Relaxed crystal structures

IrSb2O5 (Pmmn), relaxed in r2SCAN+rVV10:
{"group": "Pmmn", "origin": 2, "cell": {"a": 3.877, "b": 9.93, "c": 5.296}, "sites": [["Ir", "2a", 0.25, 0.25, 0.2163], ["Sb", "4e", 0.25, 0.5806, 0.2471], ["O", "2b", 0.25, 0.75, 0.812], ["O", "4e", 0.25, 0.0852, 0.981], ["O", "4e", 0.25, 0.0949, 0.457]]}

IrSb2O5 (Pbcn), relaxed in r2SCAN+rVV10:
{"group": "Pbcn", "cell": {"a": 7.266, "b": 10.581, "c": 5.886}, "sites": [["Ir", "4c", 0, 0.0606, 0.25], ["Sb", "8d", 0.3835, 0.1527, 0.4865], ["O", "8d", 0.1372, 0.0712, 0.5544], ["O", "8d", 0.1788, 0.19, 0.1544], ["O", "4c", 0.5, 0.0613, 0.75]]}

Ir2Sb3O4 (P21/c), no spin, relaxed in r2SCAN+rVV10:
{"group": "P2_1/c", "cell": {"a": 10.532, "b": 4.696, "c": 5.376, "beta": 92.23}, "sites": [["Sb", "2a", 0, 0, 0], ["O", "4e", 0.0616, 0.1804, 0.3087], ["O", "4e", 0.1799, 0.8464, 0.9658], ["Sb", "4e", 0.2833, 0.9745, 0.6431], ["Ir", "4e", 0.5183, 0.2524, 0.6233]]}

Ir2Sb3O6 (P21/c), no spin, relaxed in r2SCAN+rVV10:
{"group": "P2_1/c", "cell": {"a": 11.532, "b": 4.716, "c": 5.394, "beta": 91.53}, "sites": [["Sb", "2a", 0, 0, 0], ["O", "4e", 0.0613, 0.1887, 0.3011], ["O", "4e", 0.1592, 0.8388, -0.0456], ["Sb", "4e", 0.2559, 0.9768, 0.6193], ["O", "4e", 0.3436, 0.8364, 0.2993], ["Ir", "4e", 0.4893, 0.2496, 0.6357]]}

Ir2Sb3O6 (P21/c), no spin, relaxed in r2SCAN+rVV10:
{"group": "P2_1/c", "cell": {"a": 10.858, "b": 4.655, "c": 5.604, "beta": 100.19}, "sites": [["Sb", "2a", 0, 0, 0], ["O", "4e", 0.0784, 0.3022, 0.2452], ["O", "4e", 0.159, 0.7822, 1.0328], ["Sb", "4e", 0.2732, 0.9596, 0.804], ["O", "4e", 0.3084, 0.2202, 0.5433], ["Ir", "4e", 0.5094, 0.2569, 0.6259]]}

IrSb2O5 (Pc), relaxed in r2SCAN+rVV10:
{"group": "Pc", "cell": {"a": 37.701, "b": 4.754, "c": 5.486, "beta": 90.97}, "sites": [["Sb", "2a", 0.9232, 0.2816, 0.687], ["O", "2a", 0.9172, 0.0527, 0.3918], ["O", "2a", 0.9808, 0.0719, 0.6883], ["O", "2a", 0.9546, 0.443, 0.9734], ["Sb", "2a", 0.001, 0.2418, -0.0123], ["O", "2a", 0.0201, 0.4308, 0.2911], ["O", "2a", 0.049, 0.0795, 0.0128], ["Ir", "2a", 0.0691, 0.2513, 0.327], ["O", "2a", 0.0897, 0.4188, 0.6418], ["O", "2a", 0.1183, 0.0742, 0.3595], ["Sb", "2a", 0.1374, 0.2498, 0.6649], ["O", "2a", 0.1564, 0.4252, 0.9709], ["O", "2a", 0.1851, 0.0822, 0.687], ["Ir", "2a", 0.2056, 0.2501, 0.0028], ["O", "2a", 0.2261, 0.4174, 0.3189], ["O", "2a", 0.2548, 0.0749, 0.0347], ["Sb", "2a", 0.2739, 0.25, 0.3406], ["O", "2a", 0.2929, 0.4252, 0.6466], ["O", "2a", 0.3216, 0.0812, 0.3642], ["Ir", "2a", 0.3421, 0.2491, 0.6791], ["O", "2a", 0.3614, 0.4155, 0.9965], ["O", "2a", 0.3912, 0.0693, 0.7174], ["Sb", "2a", 0.4099, 0.259, 0.0258], ["O", "2a", 0.4288, 0.4384, 0.3166], ["O", "2a", 0.4568, 0.0849, 0.9675], ["Sb", "2a", 0.4872, 0.2172, 0.6303], ["O", "2a", 0.5151, 0.0889, 0.3048], ["O", "2a", 0.5453, 0.4494, 0.9707], ["Sb", "2a", 0.5645, 0.2521, 0.2617], ["O", "2a", 0.5814, 0.0548, 0.5567], ["O", "2a", 0.6127, 0.412, 0.2176], ["Sb", "2a", 0.6426, 0.2824, 0.8795], ["O", "2a", 0.6712, 0.4181, 0.5571], ["O", "2a", 0.7005, 0.0362, 0.237], ["Sb", "2a", 0.7203, 0.2496, 0.5172], ["O", "2a", 0.7383, 0.4612, 0.7998], ["O", "2a", 0.7685, 0.076, 0.4816], ["Sb", "2a", 0.8016, 0.1986, 0.1711], ["Ir", "2a", 0.861, 0.5145, 0.1705], ["Ir", "2a", 0.8545, 1.0018, 0.413]]}

IrSb2O5 (C2/c), relaxed in r2SCAN+rVV10:
{"group": "C2/c", "cell": {"a": 29.735, "b": 4.794, "c": 5.496, "beta": 97.43}, "sites": [["Ir", "4c", 0.25, 0.25, 0], ["Ir", "4e", 0.5, 0.9251, 0.75], ["Sb", "8f", 0.3368, 0.2552, 0.3954], ["Sb", "8f", 0.4346, 0.2413, 0.7572], ["O", "8f", 0.276, 0.4243, 0.3278], ["O", "8f", 0.3128, 0.0726, 0.0739], ["O", "8f", 0.3642, 0.4242, 0.7155], ["O", "8f", 0.3966, 0.074, 0.4349], ["O", "8f", 0.4482, 0.3933, 0.1041]]}

Ir2Sb3O8 (Cc), no spin, relaxed in r2SCAN+rVV10:
{"group": "Cc", "cell": {"a": 25.103, "b": 4.772, "c": 5.41, "beta": 105.79}, "sites": [["Ir", "4a", 0, 0.2432, 0], ["O", "4a", 0.0332, 0.4314, 0.3478], ["O", "4a", 0.0781, 0.0687, 0.1294], ["Sb", "4a", 0.1068, 0.2562, 0.4705], ["O", "4a", 0.1409, 0.4227, 0.8167], ["O", "4a", 0.18, 0.0748, 0.5586], ["Sb", "4a", 0.2266, 0.2399, 0.9113], ["O", "4a", 0.2414, 0.3955, 0.2681], ["Ir", "4a", 0.3069, 0.9229, 0.9782], ["O", "4a", 0.9671, 0.0799, 0.6462], ["O", "4a", 0.9271, 0.424, 0.8841], ["Sb", "4a", 0.8889, 0.2575, 0.5349], ["O", "4a", 0.8644, 0.1048, 0.1705]]}

IrSb2O5 (Cc), relaxed in r2SCAN+rVV10:
{"group": "Cc", "cell": {"a": 61.419, "b": 4.72, "c": 5.437, "beta": 90.89}, "sites": [["O", "4a", 0.947, 0.0468, 0.369], ["Sb", "4a", 0.955, 0.2811, 0.6573], ["O", "4a", 0.9721, 0.4513, 0.9402], ["O", "4a", 0.9867, 0.0702, 0.6792], ["Ir", "4a", -0.0004, 0.2404, -0.0164], ["O", "4a", 0.0124, 0.4326, 0.2895], ["O", "4a", 0.0298, 0.0544, 0.0286], ["Sb", "4a", 0.0419, 0.2591, 0.3272], ["O", "4a", 0.0538, 0.4463, 0.6136], ["O", "4a", 0.0705, 0.0793, 0.2709], ["Sb", "4a", 0.0897, 0.2197, 0.9366], ["O", "4a", 0.1067, 0.0908, 0.6088], ["O", "4a", 0.1253, 0.4432, 0.2678], ["Sb", "4a", 0.1372, 0.2527, 0.5633], ["O", "4a", 0.1475, 0.061, 0.863], ["O", "4a", 0.1668, 0.4125, 0.5164], ["Sb", "4a", 0.1854, 0.2806, 0.1786], ["O", "4a", 0.2026, 0.4134, 0.853], ["O", "4a", 0.2208, 0.0529, 0.5148], ["Sb", "4a", 0.233, 0.2475, 0.8074], ["O", "4a", 0.2435, 0.4426, 0.1044], ["O", "4a", 0.2624, 0.0847, 0.7613], ["Sb", "4a", 0.2814, 0.2164, 0.4229], ["O", "4a", 0.2983, 0.0815, 0.1065], ["O", "4a", 0.316, 0.4558, 0.7853], ["Ir", "4a", 0.3279, 0.2595, 0.075], ["O", "4a", 0.341, 0.064, 0.3679], ["O", "4a", 0.3564, 0.4493, 0.0989], ["Sb", "4a", 0.3728, 0.277, 0.3864], ["O", "4a", 0.3813, 0.0499, 0.6777], ["Ir", "4a", 0.4115, 0.4875, 0.3921], ["Ir", "4a", 0.4165, -0.0111, 0.6525]]}

IrSb2O5 (Cc), relaxed in r2SCAN+rVV10:
{"group": "Cc", "cell": {"a": 76.806, "b": 4.736, "c": 5.435, "beta": 90.26}, "sites": [["Ir", "4a", 0.9279, 0.0018, 0.429], ["Ir", "4a", 0.9315, 0.4848, 0.6852], ["O", "4a", 0.9592, 0.0577, 0.3974], ["Sb", "4a", 0.962, 0.2821, 0.6971], ["O", "4a", 0.9775, 0.4416, 0.9813], ["O", "4a", 0.9905, 0.0705, 0.6925], ["Sb", "4a", 0.0005, 0.241, -0.0092], ["O", "4a", 0.0099, 0.4368, 0.2898], ["O", "4a", 0.024, 0.0694, 0.0198], ["Ir", "4a", 0.0342, 0.2559, 0.3254], ["O", "4a", 0.0438, 0.4303, 0.6325], ["O", "4a", 0.0571, 0.0663, 0.3725], ["Ir", "4a", 0.0667, 0.25, 0.6779], ["O", "4a", 0.0763, 0.4333, 0.9836], ["O", "4a", 0.0897, 0.0701, 0.7231], ["Ir", "4a", 0.0992, 0.2442, 1.0305], ["O", "4a", 0.1092, 0.4267, 0.339], ["O", "4a", 0.1236, 0.0632, 0.068], ["Sb", "4a", 0.1328, 0.2594, 0.3716], ["O", "4a", 0.1424, 0.4417, 0.6597], ["O", "4a", 0.1559, 0.0828, 0.3104], ["Sb", "4a", 0.1709, 0.2188, 0.9739], ["O", "4a", 0.1848, 0.0898, 0.643], ["O", "4a", 0.1996, 0.4436, 0.2993], ["Sb", "4a", 0.209, 0.2518, 0.5934], ["O", "4a", 0.2174, 0.0592, 0.8904], ["O", "4a", 0.2327, 0.4127, 0.5428], ["Sb", "4a", 0.2474, 0.2815, 0.205], ["O", "4a", 0.2613, 0.4123, 0.8747], ["O", "4a", 0.276, 0.055, 0.5317], ["Sb", "4a", 0.2855, 0.2483, 0.8247], ["O", "4a", 0.294, 0.4417, 0.1211], ["O", "4a", 0.3092, 0.087, 0.7742], ["Sb", "4a", 0.3238, 0.2189, 0.4361], ["O", "4a", 0.3378, 0.0862, 0.1069], ["O", "4a", 0.3526, 0.4485, 0.7674], ["Sb", "4a", 0.362, 0.2499, 0.0578], ["O", "4a", 0.3707, 0.0544, 0.351], ["O", "4a", 0.3859, 0.4164, 0.0129], ["Sb", "4a", 0.4017, 0.297, 0.6932]]}

IrSb2O5 (Pc), relaxed in r2SCAN+rVV10:
{"group": "Pc", "cell": {"a": 39.197, "b": 4.735, "c": 5.371, "beta": 94.22}, "sites": [["Ir", "2a", 0.9295, 0.0074, 0.701], ["Ir", "2a", 0.9411, 0.4892, 0.9594], ["O", "2a", 0.9832, 0.0514, 0.693], ["Ir", "2a", 0.0003, 0.2535, -0.0042], ["O", "2a", 0.0201, 0.4371, 0.3058], ["O", "2a", 0.0479, 0.0673, 0.0593], ["Ir", "2a", 0.0659, 0.2502, 0.3763], ["O", "2a", 0.0847, 0.4307, 0.6931], ["O", "2a", 0.1115, 0.0746, 0.4395], ["Ir", "2a", 0.13, 0.2448, 0.7607], ["O", "2a", 0.1496, 0.4228, 0.0839], ["O", "2a", 0.1781, 0.0679, 0.8196], ["Sb", "2a", 0.1963, 0.2587, 0.1368], ["O", "2a", 0.2149, 0.4358, 0.4399], ["O", "2a", 0.2417, 0.0838, 0.0955], ["Sb", "2a", 0.2713, 0.2204, 0.7726], ["O", "2a", 0.2983, 0.0905, 0.4542], ["O", "2a", 0.3275, 0.4389, 0.1178], ["Sb", "2a", 0.346, 0.2522, 0.4254], ["O", "2a", 0.3625, 0.0645, 0.7357], ["O", "2a", 0.3926, 0.4123, 0.3951], ["Sb", "2a", 0.4216, 0.2798, 0.0708], ["O", "2a", 0.4489, 0.4115, 0.753], ["O", "2a", 0.4778, 0.06, 0.4169], ["Sb", "2a", 0.4965, 0.248, 0.7237], ["O", "2a", 0.513, 0.4362, 0.0336], ["O", "2a", 0.543, 0.0873, 0.6934], ["Sb", "2a", 0.572, 0.2203, 0.3693], ["O", "2a", 0.5993, 0.0885, 0.0515], ["O", "2a", 0.6282, 0.4402, 0.7155], ["Sb", "2a", 0.6468, 0.252, 1.0223], ["O", "2a", 0.6634, 0.0635, 0.3319], ["O", "2a", 0.6933, 0.4133, 0.9918], ["Sb", "2a", 0.7224, 0.2801, 0.668], ["O", "2a", 0.7496, 0.41, 0.3496], ["O", "2a", 0.7791, 0.0612, 1.0133], ["Sb", "2a", 0.7974, 0.2497, 0.3209], ["O", "2a", 0.8135, 0.4332, 0.6326], ["O", "2a", 0.8448, 0.0959, 0.2974], ["Sb", "2a", 0.8746, 0.2132, 0.9815]]}

Sb2O5 (C2/c), no spin, relaxed in r2SCAN+rVV10:
{"group": "C2/c", "cell": {"a": 12.657, "b": 4.787, "c": 5.431, "beta": 103.86}, "sites": [["Sb", "8f", 0.8621, 0.2586, 0.2209], ["O", "4e", 0, 0.0779, 0.25], ["O", "8f", 0.8978, 0.4138, 0.5521], ["O", "8f", 0.7973, 0.0798, 0.876]]}

IrSb3O6 (C2/c), no spin, relaxed in r2SCAN+rVV10:
{"group": "C2/c", "cell": {"a": 19.228, "b": 4.824, "c": 5.465, "beta": 90.23}, "sites": [["Sb", "4c", 0.25, 0.25, 0], ["O", "8f", 0.2912, 0.4266, 0.3036], ["O", "8f", 0.3414, 0.0695, 0.0047], ["Sb", "8f", 0.4, 0.243, 0.3014], ["O", "8f", 0.4208, 0.3922, 0.6408], ["Ir", "4e", 0.5, 0.9272, 0.25]]}

IrSb2O5 (P21/c), relaxed in r2SCAN+rVV10:
{"group": "P2_1/c", "cell": {"a": 30.141, "b": 4.715, "c": 5.515, "beta": 91.98}, "sites": [["Ir", "4e", 0.0028, 0.2432, 0.3792], ["Ir", "4e", 0.4589, 0.5072, 0.6657], ["Sb", "4e", 0.0798, 0.043, 0.401], ["Sb", "4e", 0.1782, 0.5008, 0.2096], ["Sb", "4e", 0.2771, 0.53, 0.5696], ["Sb", "4e", 0.3738, 0.011, 0.4867], ["O", "4e", 0.0688, 0.7119, 0.6171], ["O", "4e", 0.1202, 0.2033, 0.682], ["O", "4e", 0.1524, 0.6987, 0.9191], ["O", "4e", 0.2024, 0.2068, 0.9938], ["O", "4e", 0.2392, 0.6786, 0.2422], ["O", "4e", 0.3138, 0.6596, 0.9171], ["O", "4e", 0.3495, 0.1902, 0.769], ["O", "4e", 0.3963, 0.6855, 0.6879], ["O", "4e", 0.434, 0.1746, 0.4687], ["O", "4e", 0.4824, 0.6747, 0.3614]]}
